Relaxed crystal structures

InAl7N8 (Cm), relaxed in r2SCANh:
{"group": "Cm", "cell": {"a": 10.143, "b": 6.303, "c": 7.447, "beta": 132.75}, "sites": [["In", "2a", 0, 0, 0], ["Al", "2a", 0.0873, 0, 0.6678], ["Al", "2a", 0.5008, 0, 0.0077], ["Al", "2a", 0.5767, 0, 0.6676], ["Al", "4b", 0.2497, 0.2529, 0.5038], ["Al", "4b", 0.3373, 0.2497, 0.1752], ["N", "2a", 0.2085, 0, 0.0022], ["N", "2a", 0.2772, 0, 0.6696], ["N", "2a", 0.6921, 0, 0.0059], ["N", "2a", 0.751, 0, 0.6441], ["N", "4b", 0.0274, 0.2672, 0.1855], ["N", "4b", 0.439, 0.2529, 0.5054]]}

MgCN2 (R-3m), relaxed in r2SCANh:
{"group": "R-3m", "cell": {"a": 3.26, "c": 14.097}, "sites": [["Mg", "3a", 0, 0, 0], ["C", "3b", 0, 0, 0.5], ["N", "6c", 0, 0, 0.4135]]}

LiN3 (C2/m), relaxed in r2SCANh:
{"group": "C2/m", "cell": {"a": 5.533, "b": 3.296, "c": 4.838, "beta": 105.07}, "sites": [["Li", "2a", 0, 0, 0], ["N", "2d", 0, 0.5, 0.5], ["N", "4i", 0.1153, 0.5, 0.7388]]}

BeCN2 (I-4m2), relaxed in r2SCANh:
{"group": "I-4m2", "cell": {"a": 2.966, "c": 8.553}, "sites": [["Be", "2a", 0, 0, 0], ["C", "2c", 0, 0.5, 0.25], ["N", "4f", 0, 0.5, 0.1078]]}

ZnBe(CN2)2 (I-42d), relaxed in r2SCANh:
{"group": "I-42d", "cell": {"a": 4.488, "c": 17.623}, "sites": [["Be", "4a", 0, 0, 0], ["Zn", "4b", 0, 0, 0.5], ["C", "8d", 0.2207, 0.25, 0.125], ["N", "16e", 0.2229, 0.2251, 0.0562]]}

ZnBe4(CN2)5 (I-4), relaxed in r2SCANh:
{"group": "I-4", "cell": {"a": 6.788, "c": 8.675}, "sites": [["Zn", "2a", 0, 0, 0], ["Be", "8g", 0.4145, 0.7989, -0.0014], ["C", "2d", 0, 0.5, 0.75], ["C", "8g", 0.1124, 0.2134, 0.2588], ["N", "8g", 0.1092, 0.2307, 0.1195], ["N", "8g", 0.3044, 0.6118, 0.1014], ["N", "4f", 0, 0.5, 0.8907]]}

Li2Hf(CN2)3 (R-3c), relaxed in r2SCANh:
{"group": "R-3c", "cell": {"a": 5.742, "c": 28.774}, "sites": [["Hf", "6b", 0, 0, 0], ["Li", "12c", 0, 0, 0.3306], ["C", "18e", 0.335, 0, 0.25], ["N", "36f", 0.3189, 0.3073, 0.0413]]}

Li2Si(CN2)3 (R-3c), relaxed in r2SCANh:
{"group": "R-3c", "cell": {"a": 5.47, "c": 26.663}, "sites": [["Si", "6b", 0, 0, 0], ["Li", "12c", 0, 0, 0.3309], ["C", "18e", 0.3547, 0, 0.25], ["N", "36f", 0.2909, 0.2792, 0.0388]]}

ZnBe4(CN2)5 (C2), relaxed in r2SCANh:
{"group": "C2", "cell": {"a": 21.552, "b": 4.288, "c": 7.758, "beta": 146.07}, "sites": [["Zn", "2a", 0, -0.0022, 0], ["Be", "4c", 0.1059, 0.5009, -0.0025], ["Be", "4c", 0.2008, -0.0025, -0.004], ["C", "2b", 0, 0.7585, 0.5], ["C", "4c", 0.1, 0.2689, 0.5126], ["C", "4c", 0.2077, 0.7272, 0.5164], ["N", "4c", 0.1291, 0.7171, 0.2367], ["N", "4c", 0.0119, 0.2835, 0.233], ["N", "4c", 0.2142, 0.2424, 0.2039], ["N", "4c", 0.9123, 0.7564, 0.2192], ["N", "4c", 0.8116, 0.2492, 0.2081]]}

ZnBe4(CN2)5 (P42/mmc), relaxed in r2SCANh:
{"group": "P4_2/mmc", "cell": {"a": 4.961, "c": 24.41}, "sites": [["Zn", "2e", 0, 0, 0.25], ["Be", "4g", 0, 0, 0.0473], ["Be", "4g", 0, 0, 0.142], ["C", "2d", 0, 0.5, 0.5], ["C", "4i", 0, 0.5, 0.0944], ["C", "4i", 0, 0.5, 0.3125], ["N", "4j", 0.2556, 0, 0], ["N", "8o", 0, 0.2556, 0.0944], ["N", "8o", 0, 0.2565, 0.3122]]}

BeCN2 (I-42d), relaxed in r2SCANh:
{"group": "I-42d", "cell": {"a": 7.718, "c": 5.039}, "sites": [["Be", "8d", 0.0523, 0.25, 0.125], ["C", "8d", 0.5629, 0.25, 0.125], ["N", "16e", 0.1974, 0.071, 0.1479]]}
